Relaxed crystal structures

Cs2Na3GdO4 (Ibam), relaxed in r2SCAN:
{"group": "Ibam", "cell": {"a": 5.8, "b": 11.444, "c": 12.426}, "sites": [["Gd", "4a", 0, 0, 0.25], ["Na", "4b", 0.5, 0, 0.25], ["Na", "8g", 0, 0.2617, 0.25], ["Cs", "8j", 0.6843, 0.1392, 0], ["O", "16k", 0.2341, 0.1186, 0.1669]]}

Cs4NaGdO4 (I222), relaxed in r2SCAN:
{"group": "I222", "cell": {"a": 6.654, "b": 11.668, "c": 6.374}, "sites": [["Gd", "2a", 0, 0, 0], ["Na", "2c", 0, 0, 0.5], ["Cs", "8k", 0.1277, 0.344, 0.247], ["O", "8k", 0.1828, 0.0984, 0.2204]]}

Cs4NaGdO4 (P21212), relaxed in r2SCAN:
{"group": "P2_12_12", "cell": {"a": 6.407, "b": 11.457, "c": 6.876}, "sites": [["Cs", "4c", 0.1581, 0.1571, 0.3816], ["Cs", "4c", 0.171, 0.3432, 0.8793], ["Na", "2a", 0, 0, 0.7614], ["Gd", "2b", 0, 0.5, 0.2915], ["O", "4c", 0.2114, 0.6019, 0.1095], ["O", "4c", 0.2325, 0.4018, 0.4579]]}

NaSr2GdO4 (Cmmm), relaxed in r2SCAN:
{"group": "Cmmm", "cell": {"a": 7.138, "b": 10.107, "c": 3.553}, "sites": [["Gd", "2a", 0, 0, 0], ["Na", "2b", 0.5, 0, 0], ["Sr", "4f", 0.25, 0.25, 0.5], ["O", "4h", 0.2194, 0, 0.5], ["O", "4i", 0, 0.2309, 0]]}

Cs5GdO4 (Cmc21), relaxed in r2SCAN:
{"group": "Cmc2_1", "cell": {"a": 9.745, "b": 16.251, "c": 7.453}, "sites": [["Gd", "4a", 0, 0.3325, 0.25], ["Cs", "4a", 0, 0.1303, 0.5116], ["Cs", "8b", 0.233, 0.4457, 0.5561], ["Cs", "8b", 0.3153, 0.2358, 0.3516], ["O", "4a", 0, 0.3176, 0.5394], ["O", "4a", 0, 0.2049, 0.161], ["O", "8b", 0.1977, 0.3884, 0.173]]}
